Relaxed structures: P-3m1 Ge2Sb2Te5(0001) on C2221 Y3TaO7(110)

6 cells of Ge2Sb2Te5(0001) on 2 of Y3TaO7(110), with [1-100] along [001]; the film is strained by +1.0% and +0.9% in the plane and −0.8% along its normal. The learned potential PET-MAD placed the film on the substrate, for up to three pairs of terminations. DFT then relaxed up to 6 Å on each side of the interface, with the rest of the substrate held and the rest of the film rigid, and the same atoms of each slab alone.

The interface (24 Ge, 84 O, 24 Sb, 12 Ta, 60 Te and 36 Y atoms), relaxed in r2SCAN+rVV10:
240
Lattice="0 7.4245 0 -12.8481 0 0 0 0 64.8" pbc="T T F"
O -9.116 2.911 6.718
O -2.692 2.911 6.718
O -6.574 3.998 7.892
O -0.15 3.998 7.892
O -6.636 7.154 7.878
O -0.212 7.154 7.878
O -9.013 5.577 7.987
O -2.589 5.577 7.987
O -10.273 0.383 8.157
O -3.849 0.383 8.157
Ta -8.492 3.655 8.189
Ta -2.068 3.655 8.189
Y -11.876 1.955 8.327
Y -5.452 1.955 8.327
Y -11.462 5.593 8.329
Y -5.038 5.593 8.329
Ta -8.443 7.366 8.515
Ta -2.019 7.366 8.515
O -7.814 1.823 8.86
O -1.39 1.823 8.86
O -10.462 3.604 8.939
O -4.038 3.604 8.939
O -8.305 3.871 10.392
O -1.881 3.871 10.392
O -8.434 7.16 10.359
O -2.01 7.16 10.359
O -11.773 1.746 10.455
O -5.349 1.746 10.455
O -11.733 5.653 10.511
O -5.309 5.653 10.511
Y -7.485 1.853 11.179
Y -1.061 1.853 11.179
Y -10.441 3.727 11.179
Y -4.017 3.727 11.179
Y -10.739 0 11.634
Y -4.315 0 11.634
Y -7.357 5.468 11.587
Y -0.933 5.468 11.587
O -9.542 1.867 12.204
O -3.118 1.867 12.204
O -9.446 5.568 12.258
O -3.022 5.568 12.258
O -6.532 0.188 12.463
O -0.108 0.188 12.463
O -6.658 3.405 12.559
O -0.234 3.405 12.559
O -6.94 5.568 14.043
O -0.516 5.568 14.043
O -10.857 7.236 13.957
O -4.433 7.236 13.957
O -10.906 4.02 14.107
O -4.482 4.02 14.107
Y -9.802 1.91 14.449
Y -3.378 1.91 14.449
Ta -12.786 3.712 14.445
Ta -6.362 3.712 14.445
Ta -12.794 0 14.457
Ta -6.37 0 14.457
Y -9.354 5.622 14.454
Y -2.93 5.622 14.454
O -8.249 0.308 14.795
O -1.825 0.308 14.795
O -12.216 1.856 14.86
O -5.792 1.856 14.86
O -8.299 3.524 14.945
O -1.875 3.524 14.945
O -12.498 7.117 16.343
O -6.074 7.117 16.343
O -12.624 3.9 16.439
O -6.2 3.9 16.439
O -9.71 1.856 16.644
O -3.286 1.856 16.644
O -9.627 5.568 16.703
O -3.203 5.568 16.703
Y -11.814 1.802 17.275
Y -5.39 1.802 17.275
Y -8.414 3.712 17.328
Y -1.99 3.712 17.328
Y -8.64 0 17.645
Y -2.216 0 17.645
Y -11.663 5.515 17.697
Y -5.239 5.515 17.697
O -7.426 1.856 18.27
O -1.002 1.856 18.27
O -7.343 5.568 18.329
O -0.919 5.568 18.329
O -10.853 0.188 18.533
O -4.429 0.188 18.533
O -10.979 3.405 18.629
O -4.555 3.405 18.629
O -8.76 7.231 20.018
O -2.335 7.229 20.037
O -8.769 3.963 20.067
O -2.343 3.957 20.075
O -11.254 5.564 20.112
O -4.823 5.564 20.108
Ta -4.28 0.002 20.494
Y -7.702 1.917 20.531
Y -1.274 1.915 20.546
Ta -10.63 3.712 20.513
Ta -4.213 3.71 20.512
Y -7.268 5.579 20.523
Y -0.848 5.574 20.533
Ta -10.696 7.423 20.496
O -10.14 1.838 20.908
O -3.708 1.838 20.915
O -12.585 0.264 21.024
O -6.17 0.274 20.977
O -12.556 3.49 20.986
O -6.137 3.491 20.975
O -10.306 7.074 22.353
O -3.964 7.081 22.367
O -10.382 3.883 22.521
O -3.978 3.888 22.511
O -7.721 2.071 22.714
O -1.297 2.084 22.74
O -7.617 5.435 22.692
O -1.2 5.423 22.714
Y -12.572 3.701 23.296
Y -6.176 3.702 23.306
Y -9.717 1.585 23.365
Y -3.327 1.611 23.356
Y -6.549 7.412 23.533
Y -0.138 7.408 23.545
Y -9.61 5.629 23.799
Y -3.234 5.623 23.786
O -11.741 1.762 24.093
O -5.338 1.788 24.088
O -11.767 5.629 24.292
O -5.368 5.59 24.321
O -2.222 0.037 24.426
O -8.554 0.035 24.451
Te -3.388 3.609 26.748
Te -7.947 3.683 26.651
Te -12.109 3.739 26.904
Te -10.046 7.345 26.948
Te -5.651 7.319 26.88
Te -1.229 7.354 26.97
Sb -5.657 2.283 28.538
Sb -1.306 2.437 28.527
Sb -9.97 2.456 28.511
Sb -7.823 6.113 28.506
Sb -3.488 6.075 28.598
Sb -12.076 6.197 28.686
Te -7.76 1.182 30.478
Te -3.585 1.184 30.483
Te -12.053 1.231 30.592
Te -9.879 4.868 30.625
Te -5.638 4.898 30.558
Te -1.422 4.888 30.616
Ge -12.077 3.663 32.222
Ge -7.794 3.663 32.222
Ge -3.511 3.663 32.222
Ge -9.935 7.375 32.222
Ge -5.653 7.375 32.222
Ge -1.37 7.375 32.222
Te -9.935 2.426 33.929
Te -5.653 2.426 33.929
Te -1.37 2.426 33.929
Te -12.077 6.138 33.929
Te -7.794 6.138 33.929
Te -3.511 6.138 33.929
Ge -12.077 1.187 35.635
Ge -7.794 1.187 35.635
Ge -3.511 1.187 35.635
Ge -9.935 4.899 35.635
Ge -5.653 4.899 35.635
Ge -1.37 4.899 35.635
Te -12.077 3.661 37.282
Te -7.794 3.661 37.282
Te -3.511 3.661 37.282
Te -9.935 7.373 37.282
Te -5.653 7.373 37.282
Te -1.37 7.373 37.282
Sb -9.936 2.422 39.293
Sb -5.653 2.422 39.293
Sb -1.37 2.422 39.293
Sb -12.077 6.135 39.293
Sb -7.794 6.135 39.293
Sb -3.512 6.135 39.293
Te -12.077 1.185 40.978
Te -7.794 1.185 40.978
Te -3.511 1.185 40.978
Te -9.935 4.897 40.978
Te -5.652 4.897 40.978
Te -1.37 4.897 40.978
Te -12.077 3.667 44.065
Te -7.794 3.667 44.065
Te -3.511 3.667 44.065
Te -9.935 7.379 44.065
Te -5.653 7.379 44.065
Te -1.37 7.379 44.065
Sb -9.936 2.429 45.75
Sb -5.653 2.429 45.75
Sb -1.37 2.429 45.75
Sb -12.077 6.141 45.75
Sb -7.794 6.141 45.75
Sb -3.512 6.141 45.75
Te -12.077 1.191 47.761
Te -7.794 1.191 47.761
Te -3.511 1.191 47.761
Te -9.935 4.903 47.761
Te -5.653 4.903 47.761
Te -1.37 4.903 47.761
Ge -12.077 3.663 49.408
Ge -7.794 3.663 49.408
Ge -3.511 3.663 49.408
Ge -9.935 7.375 49.408
Ge -5.653 7.375 49.408
Ge -1.37 7.375 49.408
Te -9.935 2.426 51.114
Te -5.653 2.426 51.114
Te -1.37 2.426 51.114
Te -12.077 6.138 51.114
Te -7.794 6.138 51.114
Te -3.511 6.138 51.114
Ge -12.077 1.187 52.821
Ge -7.794 1.187 52.821
Ge -3.511 1.187 52.821
Ge -9.935 4.899 52.821
Ge -5.653 4.899 52.821
Ge -1.37 4.899 52.821
Te -12.075 3.66 54.468
Te -7.792 3.66 54.468
Te -3.509 3.66 54.468
Te -9.933 7.372 54.468
Te -5.651 7.372 54.468
Te -1.368 7.372 54.468
Sb -9.93 2.419 56.466
Sb -5.647 2.419 56.466
Sb -1.365 2.419 56.466
Sb -12.071 6.131 56.466
Sb -7.789 6.131 56.466
Sb -3.506 6.131 56.466
Te -12.073 1.184 58.153
Te -7.79 1.184 58.153
Te -3.508 1.184 58.153
Te -9.932 4.896 58.153
Te -5.649 4.896 58.153
Te -1.367 4.896 58.153

The strained slab of P-3m1 Ge2Sb2Te5(0001) alone (24 Ge, 24 Sb and 60 Te atoms), relaxed in r2SCAN+rVV10:
108
Lattice="0 7.4245 0 -12.8481 0 0 0 0 44.8" pbc="T T F"
Te -12.085 3.62 6.767
Te -7.802 3.62 6.767
Te -3.519 3.62 6.767
Te -9.943 7.332 6.767
Te -5.66 7.332 6.767
Te -1.378 7.332 6.767
Sb -9.942 2.383 8.453
Sb -5.659 2.383 8.453
Sb -1.376 2.383 8.453
Sb -12.083 6.095 8.453
Sb -7.8 6.095 8.453
Sb -3.518 6.095 8.453
Te -12.086 1.144 10.452
Te -7.803 1.144 10.452
Te -3.521 1.144 10.452
Te -9.945 4.856 10.452
Te -5.662 4.856 10.452
Te -1.379 4.856 10.452
Ge -12.088 3.615 12.101
Ge -7.805 3.615 12.101
Ge -3.523 3.615 12.101
Ge -9.947 7.327 12.101
Ge -5.664 7.327 12.101
Ge -1.381 7.327 12.101
Te -9.947 2.377 13.808
Te -5.664 2.377 13.808
Te -1.381 2.377 13.808
Te -12.088 6.09 13.808
Te -7.805 6.09 13.808
Te -3.523 6.09 13.808
Ge -12.088 1.138 15.515
Ge -7.805 1.138 15.515
Ge -3.523 1.138 15.515
Ge -9.947 4.85 15.515
Ge -5.664 4.85 15.515
Ge -1.381 4.85 15.515
Te -12.088 3.612 17.161
Te -7.805 3.612 17.161
Te -3.523 3.612 17.161
Te -9.947 7.325 17.161
Te -5.664 7.325 17.161
Te -1.381 7.325 17.161
Sb -9.947 2.374 19.172
Sb -5.664 2.374 19.172
Sb -1.382 2.374 19.172
Sb -12.088 6.086 19.172
Sb -7.806 6.086 19.172
Sb -3.523 6.086 19.172
Te -12.088 1.136 20.857
Te -7.805 1.136 20.857
Te -3.523 1.136 20.857
Te -9.947 4.848 20.857
Te -5.664 4.848 20.857
Te -1.381 4.848 20.857
Te -12.088 3.618 23.944
Te -7.805 3.618 23.944
Te -3.523 3.618 23.944
Te -9.947 7.331 23.944
Te -5.664 7.331 23.944
Te -1.381 7.331 23.944
Sb -9.947 2.38 25.629
Sb -5.664 2.38 25.629
Sb -1.382 2.38 25.629
Sb -12.088 6.092 25.629
Sb -7.806 6.092 25.629
Sb -3.523 6.092 25.629
Te -12.088 1.142 27.641
Te -7.805 1.142 27.641
Te -3.523 1.142 27.641
Te -9.947 4.854 27.641
Te -5.664 4.854 27.641
Te -1.381 4.854 27.641
Ge -12.088 3.615 29.287
Ge -7.805 3.615 29.287
Ge -3.523 3.615 29.287
Ge -9.947 7.327 29.287
Ge -5.664 7.327 29.287
Ge -1.381 7.327 29.287
Te -9.947 2.377 30.994
Te -5.664 2.377 30.994
Te -1.381 2.377 30.994
Te -12.088 6.09 30.994
Te -7.805 6.09 30.994
Te -3.523 6.09 30.994
Ge -12.088 1.138 32.701
Ge -7.805 1.138 32.701
Ge -3.523 1.138 32.701
Ge -9.947 4.85 32.701
Ge -5.664 4.85 32.701
Ge -1.381 4.85 32.701
Te -12.086 3.611 34.347
Te -7.803 3.611 34.347
Te -3.521 3.611 34.347
Te -9.945 7.324 34.347
Te -5.662 7.324 34.347
Te -1.379 7.324 34.347
Sb -9.941 2.37 36.345
Sb -5.659 2.37 36.345
Sb -1.376 2.37 36.345
Sb -12.083 6.082 36.345
Sb -7.8 6.082 36.345
Sb -3.517 6.082 36.345
Te -12.085 1.135 38.033
Te -7.802 1.135 38.033
Te -3.519 1.135 38.033
Te -9.943 4.847 38.033
Te -5.66 4.847 38.033
Te -1.378 4.847 38.033

The interface (24 Ge, 84 O, 24 Sb, 12 Ta, 60 Te and 36 Y atoms), relaxed in r2SCAN+rVV10:
240
Lattice="0 7.4245 0 -12.8481 0 0 0 0 64" pbc="T T F"
O -10.548 3.737 6.572
O -4.124 3.737 6.572
O -7.382 1.874 6.721
O -0.958 1.874 6.721
O -7.415 5.501 6.929
O -0.991 5.501 6.929
Y -9.498 1.954 7.28
Y -3.074 1.954 7.28
Y -12.584 3.684 7.427
Y -6.16 3.684 7.427
Y -9.423 5.281 7.69
Y -2.999 5.281 7.69
Y -6.603 7.416 7.768
Y -0.179 7.416 7.768
O -11.543 1.722 8.34
O -5.119 1.722 8.34
O -11.442 5.785 8.31
O -5.018 5.785 8.31
O -8.778 0.171 8.548
O -2.354 0.171 8.548
O -8.801 3.376 8.704
O -2.377 3.376 8.704
O -6.569 3.981 10.086
O -0.145 3.981 10.086
O -6.606 7.205 10.083
O -0.182 7.205 10.083
O -9.032 5.548 10.157
O -2.607 5.548 10.157
Y -11.878 1.871 10.525
Y -5.454 1.871 10.525
Y -11.466 5.624 10.508
Y -5.042 5.624 10.508
Ta -8.446 3.713 10.576
Ta -2.022 3.713 10.576
Ta -8.531 7.417 10.552
Ta -2.107 7.417 10.552
O -10.393 0.242 10.998
O -3.969 0.242 10.998
O -7.907 1.852 10.963
O -1.483 1.852 10.963
O -10.393 3.516 11.046
O -3.97 3.516 11.046
O -8.177 7.117 12.436
O -1.753 7.117 12.436
O -8.303 3.9 12.532
O -1.879 3.9 12.532
O -11.813 1.856 12.736
O -5.388 1.856 12.736
O -11.73 5.568 12.795
O -5.306 5.568 12.795
Y -7.493 1.802 13.368
Y -1.069 1.802 13.368
Y -10.516 3.712 13.42
Y -4.092 3.712 13.42
Y -10.742 0 13.738
Y -4.318 0 13.738
Y -7.341 5.515 13.79
Y -0.917 5.515 13.79
O -9.528 1.856 14.362
O -3.105 1.856 14.362
O -9.446 5.568 14.421
O -3.022 5.568 14.421
O -6.532 0.188 14.626
O -0.108 0.188 14.626
O -6.658 3.405 14.722
O -0.234 3.405 14.722
O -10.857 7.236 16.12
O -4.433 7.236 16.12
O -6.94 5.568 16.205
O -0.516 5.568 16.205
O -10.906 4.02 16.27
O -4.482 4.02 16.27
Ta -12.794 0 16.62
Ta -6.37 0 16.62
Y -9.802 1.91 16.611
Y -3.378 1.91 16.611
Ta -12.786 3.712 16.608
Ta -6.362 3.712 16.608
Y -9.354 5.622 16.616
Y -2.93 5.622 16.616
O -8.249 0.308 16.958
O -1.825 0.308 16.958
O -12.216 1.856 17.023
O -5.792 1.856 17.023
O -8.299 3.524 17.108
O -1.875 3.524 17.108
O -12.498 7.117 18.506
O -6.074 7.117 18.506
O -12.624 3.9 18.602
O -6.2 3.9 18.602
O -9.684 1.822 18.802
O -3.296 1.828 18.791
O -3.192 5.587 18.847
O -9.609 5.571 18.87
Y -8.426 3.695 19.44
Y -1.967 3.724 19.437
Y -11.78 1.762 19.464
Y -5.394 1.751 19.453
Y -2.214 0.036 19.755
Y -5.244 5.546 19.864
Y -11.684 5.553 19.904
Y -8.703 7.407 19.923
O -0.96 1.975 20.489
O -7.424 1.9 20.581
O -7.365 5.453 20.615
O -0.959 5.457 20.614
O -10.837 0.146 20.674
O -4.433 0.146 20.674
O -4.316 3.423 20.678
O -10.706 3.465 20.673
O -2.231 0.006 21.931
O -11.334 5.53 22.218
O -4.878 5.511 22.187
O -8.699 7.239 22.218
Ta -4.298 3.631 22.519
Ta -10.711 3.653 22.527
Y -1.275 1.932 22.712
Ta -4.171 7.368 22.717
Y -7.7 1.834 22.789
O -2.44 4.037 22.803
Y -7.223 5.607 22.763
Y -1.005 5.767 22.787
Ta -10.708 7.36 22.842
O -8.879 4.082 22.913
O -10.129 1.841 22.978
O -6.071 0.229 23.147
O -12.601 0.33 23.084
O -3.764 1.843 23.056
O -6.118 3.428 23.112
O -12.485 3.391 23.163
O -3.196 6.588 24.057
O -10.282 6.737 24.465
Te -2.212 1.557 26.139
Te -4.5 5.172 26.117
Te -10.838 1.61 26.234
Te -6.653 1.586 26.163
Te -8.578 5.291 26.151
Te -0.14 5.299 26.15
Sb -0.12 0.319 27.846
Sb -6.567 4.038 27.793
Sb -2.276 4.009 27.762
Sb -8.7 0.32 27.853
Sb -4.419 0.271 27.912
Sb -10.83 3.963 27.93
Te -0.122 2.843 29.824
Te -6.526 6.543 29.838
Te -2.313 6.527 29.816
Te -4.37 2.748 29.864
Te -8.754 2.812 29.887
Te -10.854 6.543 29.9
Ge -10.843 1.577 31.517
Ge -6.56 1.577 31.517
Ge -2.277 1.577 31.517
Ge -8.701 5.29 31.517
Ge -4.419 5.29 31.517
Ge -0.136 5.29 31.517
Te -8.702 0.34 33.224
Te -4.419 0.34 33.224
Te -0.136 0.34 33.224
Te -10.843 4.053 33.224
Te -6.56 4.053 33.224
Te -2.277 4.053 33.224
Ge -8.702 2.813 34.931
Ge -4.419 2.813 34.931
Ge -0.136 2.813 34.931
Ge -10.843 6.525 34.931
Ge -6.56 6.525 34.931
Ge -2.277 6.525 34.931
Te -10.843 1.575 36.577
Te -6.56 1.575 36.577
Te -2.277 1.575 36.577
Te -8.701 5.288 36.577
Te -4.419 5.288 36.577
Te -0.136 5.288 36.577
Sb -8.702 0.337 38.589
Sb -4.419 0.337 38.589
Sb -0.136 0.337 38.589
Sb -10.843 4.049 38.589
Sb -6.56 4.049 38.589
Sb -2.278 4.049 38.589
Te -8.701 2.811 40.274
Te -4.419 2.811 40.274
Te -0.136 2.811 40.274
Te -10.843 6.524 40.274
Te -6.56 6.524 40.274
Te -2.277 6.524 40.274
Te -10.843 1.581 43.361
Te -6.56 1.581 43.361
Te -2.277 1.581 43.361
Te -8.702 5.293 43.361
Te -4.419 5.293 43.361
Te -0.136 5.293 43.361
Sb -8.702 0.343 45.046
Sb -4.419 0.343 45.046
Sb -0.136 0.343 45.046
Sb -10.843 4.055 45.046
Sb -6.56 4.055 45.046
Sb -2.278 4.055 45.046
Te -8.702 2.817 47.057
Te -4.419 2.817 47.057
Te -0.136 2.817 47.057
Te -10.843 6.529 47.057
Te -6.56 6.529 47.057
Te -2.277 6.529 47.057
Ge -10.843 1.577 48.703
Ge -6.56 1.577 48.703
Ge -2.277 1.577 48.703
Ge -8.701 5.29 48.703
Ge -4.419 5.29 48.703
Ge -0.136 5.29 48.703
Te -8.702 0.34 50.41
Te -4.419 0.34 50.41
Te -0.136 0.34 50.41
Te -10.843 4.053 50.41
Te -6.56 4.053 50.41
Te -2.277 4.053 50.41
Ge -8.702 2.813 52.117
Ge -4.419 2.813 52.117
Ge -0.136 2.813 52.117
Ge -10.843 6.525 52.117
Ge -6.56 6.525 52.117
Ge -2.277 6.525 52.117
Te -10.841 1.574 53.764
Te -6.558 1.574 53.764
Te -2.275 1.574 53.764
Te -8.699 5.286 53.764
Te -4.417 5.286 53.764
Te -0.134 5.286 53.764
Sb -8.696 0.333 55.762
Sb -4.413 0.333 55.762
Sb -0.131 0.333 55.762
Sb -10.838 4.045 55.762
Sb -6.555 4.045 55.762
Sb -2.272 4.045 55.762
Te -8.698 2.81 57.449
Te -4.415 2.81 57.449
Te -0.133 2.81 57.449
Te -10.839 6.522 57.449
Te -6.557 6.522 57.449
Te -2.274 6.522 57.449
